Relaxed surfaces of TaTi2B6 (P6/mmm)

Miller indices refer to the conventional cell with roughly a = 5.3 Å, c = 3.3 Å. A slab's termination, or an adsorbate's site, needn't be the most stable one. Unless it was free, the lattice is the bulk crystal's, which may come from another functional.

A (11-21) slab (30 B, 5 Ta and 10 Ti atoms), relaxed in r2SCAN:
45
Lattice="6.199 0 0 -0.5485 6.1747 0 0 0 23.7959" pbc="T T F"
B 3.339 1.402 7.528
B 1.101 3.45 7.528
B 5.037 5.504 7.485
Ti 5.628 1.641 7.852
Ta 3.387 3.701 7.875
B 5.754 4.018 7.936
Ti 1.137 5.751 7.852
B 3.493 6.087 7.936
B 1.781 1.947 7.968
B 1.058 1.156 9.466
B 5.015 3.199 9.491
B 2.743 5.278 9.491
Ti 3.396 1.457 9.872
Ti 1.151 3.512 9.872
Ta 5.095 5.567 9.854
B 5.745 1.772 10.163
B 3.488 3.812 10.175
B 1.257 5.879 10.163
B 4.995 0.956 11.569
B 2.763 3.019 11.558
B 0.51 5.06 11.569
Ta 1.152 1.259 11.898
Ti 5.103 3.316 11.898
Ti 2.852 5.377 11.898
B 3.508 1.562 12.227
B 1.246 3.633 12.227
B 5.192 5.674 12.237
B 2.759 0.746 13.633
B 0.499 2.814 13.633
B 4.467 4.881 13.621
Ti 5.107 1.061 13.924
Ta 2.86 3.126 13.942
Ti 0.605 5.181 13.924
B 1.247 1.362 14.329
B 5.212 3.415 14.305
B 2.94 5.494 14.305
B 0.523 0.572 15.828
Ti 2.875 0.877 15.943
B 4.462 2.606 15.86
Ti 0.619 2.942 15.943
B 2.201 4.675 15.86
Ta 4.568 4.992 15.921
B 5.165 1.117 16.267
B 2.918 3.189 16.311
B 0.655 5.243 16.267

A (30-32) slab (60 B, 10 Ta and 20 Ti atoms), relaxed in r2SCAN:
90
Lattice="5.2806 0 0 0 13.3618 0 0 0 24.917" pbc="T T F"
B 1.809 3.61 7.546
B 3.472 3.61 7.546
B 1.805 8.062 7.539
B 3.475 8.062 7.539
B 1.802 12.512 7.503
B 3.478 12.512 7.503
Ti 2.64 1.305 7.567
Ti 2.64 5.746 7.577
Ta 2.64 10.204 7.6
B 0.878 2.469 8.433
B 4.402 2.469 8.433
B 0.88 6.938 8.423
B 4.401 6.938 8.423
B 0.866 11.4 8.427
B 4.415 11.4 8.427
Ti 0 0.266 8.556
Ta 0 4.717 8.566
Ti 0 9.172 8.556
B 1.75 1.476 9.664
B 3.531 1.476 9.664
Ti 2.64 3.685 9.74
B 1.77 5.925 9.681
B 3.51 5.925 9.681
Ti 2.64 8.143 9.74
B 1.75 10.371 9.689
B 3.531 10.371 9.689
Ta 2.64 12.596 9.723
B 0.867 0.414 10.773
B 4.414 0.414 10.773
Ti 0 2.643 10.76
B 0.885 4.854 10.781
B 4.395 4.854 10.781
Ta 0 7.093 10.754
B 0.885 9.326 10.773
B 4.396 9.326 10.773
Ti 0 11.553 10.764
Ta 2.64 1.595 11.918
B 1.754 3.838 11.905
B 3.526 3.838 11.905
Ti 2.64 6.054 11.923
B 1.771 8.284 11.912
B 3.51 8.284 11.912
Ti 2.64 10.505 11.921
B 1.754 12.731 11.919
B 3.527 12.731 11.919
Ti 0 0.567 12.996
B 0.87 2.788 13.005
B 4.411 2.788 13.005
Ti 0 5.018 12.994
B 0.886 7.234 13.012
B 4.394 7.234 13.012
Ta 0 9.477 12.999
B 0.887 11.702 12.998
B 4.394 11.702 12.998
B 1.756 1.746 14.144
B 3.525 1.746 14.144
B 1.755 6.217 14.136
B 3.526 6.217 14.136
B 1.773 10.658 14.144
B 3.507 10.658 14.144
Ta 2.64 3.978 14.163
Ti 2.64 8.429 14.157
Ti 2.64 12.881 14.153
B 0.89 0.701 15.228
B 4.39 0.701 15.228
Ti 0 2.928 15.177
B 0.87 5.147 15.236
B 4.41 5.147 15.236
Ti 0 7.386 15.177
Ta 0 11.838 15.194
B 0.891 9.595 15.253
B 4.39 9.595 15.253
Ti 2.64 1.899 16.361
Ta 2.64 6.354 16.351
Ti 2.64 10.806 16.361
B 1.761 4.133 16.494
B 3.52 4.133 16.494
B 1.762 8.603 16.484
B 3.519 8.603 16.484
B 1.774 13.034 16.49
B 3.506 13.034 16.49
Ta 0 0.868 17.317
Ti 0 5.326 17.34
Ti 0 9.767 17.349
B 0.835 3.01 17.378
B 4.446 3.01 17.378
B 0.831 7.462 17.371
B 4.449 7.462 17.371
B 0.838 11.922 17.414
B 4.443 11.922 17.414

A (10-11) slab (48 B, 8 Ta and 16 Ti atoms), relaxed in r2SCAN:
72
Lattice="6.199 0 0 1.7007 9.5554 0 0 0 25.49" pbc="T T F"
B 4.133 6.863 7.616
B 3.423 8.366 7.619
Ti 1.785 3.758 8.012
Ti 5.615 8.474 7.993
B 3.333 5.444 8.29
B 1.826 8.656 8.291
B 5.598 0.631 8.427
B 4.045 3.909 8.411
Ta 1.691 0.753 8.814
Ta 5.598 5.605 8.821
B 4.078 0.937 9.097
B 3.316 2.533 9.075
B 1.789 5.71 9.101
B 7.25 7.305 9.117
Ti 5.646 2.658 9.63
Ti 3.384 7.434 9.714
B 1.795 2.801 10.072
B 1.051 4.379 10.073
B 5.763 7.59 10.11
B 5.022 9.16 10.105
Ti 3.375 4.524 10.556
Ti 7.35 9.28 10.572
B 1.037 1.474 10.976
B 5.739 4.635 10.975
B 4.986 6.238 10.978
B 3.493 9.426 10.976
Ta 3.405 1.606 11.389
Ta 1.138 6.369 11.409
B 5.753 1.733 11.853
B 4.999 3.327 11.852
B 3.508 6.511 11.862
B 2.758 8.116 11.868
Ti 1.151 3.452 12.303
Ti 5.098 8.242 12.319
B 5.006 0.405 12.748
B 3.498 3.599 12.742
B 2.757 5.168 12.743
B 7.447 8.39 12.747
Ti 1.154 0.551 13.187
Ti 5.107 5.317 13.171
B 3.504 0.676 13.638
B 2.75 2.27 13.637
B 1.247 5.443 13.622
B 6.696 7.048 13.628
Ta 5.099 2.397 14.101
Ta 2.867 7.19 14.081
B 1.268 2.529 14.514
B 6.711 4.132 14.514
B 5.218 7.32 14.512
B 4.465 8.924 14.515
Ti 2.855 4.279 14.918
Ti 6.829 9.035 14.934
B 0.51 1.202 15.418
B 5.182 4.398 15.385
B 4.441 5.969 15.38
B 2.954 9.18 15.417
Ti 6.82 6.124 15.776
Ti 2.858 1.345 15.86
B 5.187 1.47 16.415
B 4.425 3.067 16.393
B 2.955 6.254 16.373
B 2.216 7.848 16.389
Ta 0.613 3.25 16.676
Ta 4.606 7.954 16.669
B 4.459 0.094 17.079
B 2.905 3.372 17.063
B 2.179 4.902 17.199
B 6.871 8.115 17.2
Ti 0.52 0.245 17.478
Ti 4.589 5.085 17.497
B 6.781 5.193 17.871
B 6.071 6.695 17.874

A (20-21) slab (72 B, 12 Ta and 24 Ti atoms), relaxed in r2SCAN with the first 40 atoms held:
108
Lattice="8.3699 0 0 -3.3316 10.022 0 0 0 26.1171" pbc="T T F"
B 5.739 0.974 11.189
B 5.18 2.656 11.189
B 4.073 5.985 11.189
B 3.514 7.667 11.189
Ti 3.373 1.121 11.492
Ti 1.707 6.132 11.492
B 1.006 1.249 11.804
B -0.112 4.613 11.804
B -0.659 6.26 11.804
B -1.778 9.624 11.804
Ti 5.892 4.741 12.115
Ti 4.226 9.752 12.115
B 4.085 3.206 12.418
B 3.525 4.888 12.418
B 2.419 8.217 12.418
B 1.86 9.899 12.418
Ta 1.707 3.35 12.738
Ta 0.041 8.361 12.738
B -0.112 1.811 13.059
B -0.671 3.493 13.059
B -1.778 6.822 13.059
B -2.337 8.504 13.059
Ti 5.892 1.959 13.361
Ti 4.226 6.97 13.361
B 4.073 0.439 13.673
B 3.525 2.087 13.673
B 2.407 5.45 13.673
B 1.86 7.098 13.673
Ti 1.707 0.567 13.985
Ti 0.041 5.578 13.985
B 7.71 0.715 14.288
B 6.604 4.044 14.288
B 6.045 5.726 14.288
B 4.938 9.055 14.288
Ta 4.226 4.187 14.608
Ta 2.56 9.198 14.608
B 2.407 2.649 14.928
B 1.848 4.331 14.928
B 0.741 7.66 14.928
B 0.182 9.342 14.928
B 0.14 0.878 7.563
B -2.709 9.413 7.566
Ti 4.982 4.442 7.906
Ti 3.362 9.467 7.872
B 2.752 4.57 8.146
B 1.608 8.011 8.147
B 3.291 2.994 8.156
B 1.097 9.594 8.161
Ti 0.894 3.04 8.438
Ti -0.791 8.124 8.442
B 7.352 1.596 8.511
B 5.177 8.139 8.513
B 6.833 3.248 8.672
B 5.751 6.505 8.667
Ta 5.03 1.68 9.023
Ta 3.361 6.675 9.013
B 3.219 0.138 9.239
B 2.657 1.817 9.239
B 1.513 5.14 9.187
B 0.959 6.81 9.185
Ti 0.872 0.29 9.647
Ti -0.827 5.291 9.617
B 6.87 0.416 9.943
B 5.751 3.779 9.944
B 5.2 5.43 9.941
B 4.085 8.79 9.939
Ti 3.381 3.908 10.307
Ti 1.717 8.917 10.311
B 1.569 2.368 10.539
B 1.007 4.057 10.526
B -0.093 7.375 10.527
B -0.655 9.067 10.54
Ta -0.815 2.516 10.836
Ta -2.477 7.52 10.838
Ti 0.036 2.799 15.259
Ti -1.625 7.802 15.263
B 6.586 1.27 15.548
B 4.372 7.936 15.549
B 6.037 2.925 15.561
B 4.921 6.284 15.563
Ti 4.214 1.401 15.789
Ti 2.55 6.412 15.795
B 0.751 4.876 16.146
B 0.187 6.562 16.143
B 1.851 1.553 16.157
B -0.921 9.885 16.155
Ta 0.018 0.004 16.468
Ta -1.615 5.028 16.479
B 6.028 0.15 16.869
B 4.957 3.503 16.923
B 4.401 5.174 16.92
B 3.253 8.499 16.868
Ti 2.571 3.642 17.099
Ti 0.895 8.637 17.085
B 0.186 3.808 17.428
B -0.902 7.081 17.422
B 0.755 2.188 17.598
B -1.416 8.718 17.598
Ti 6.728 2.188 17.66
Ti 5.033 7.288 17.668
B 4.846 0.722 17.948
B 2.633 7.331 17.946
B 4.333 2.313 17.963
B 3.174 5.745 17.957
Ta 2.572 0.854 18.2
Ta 0.947 5.877 18.182
B 0.268 0.922 18.586
B -2.567 9.426 18.593
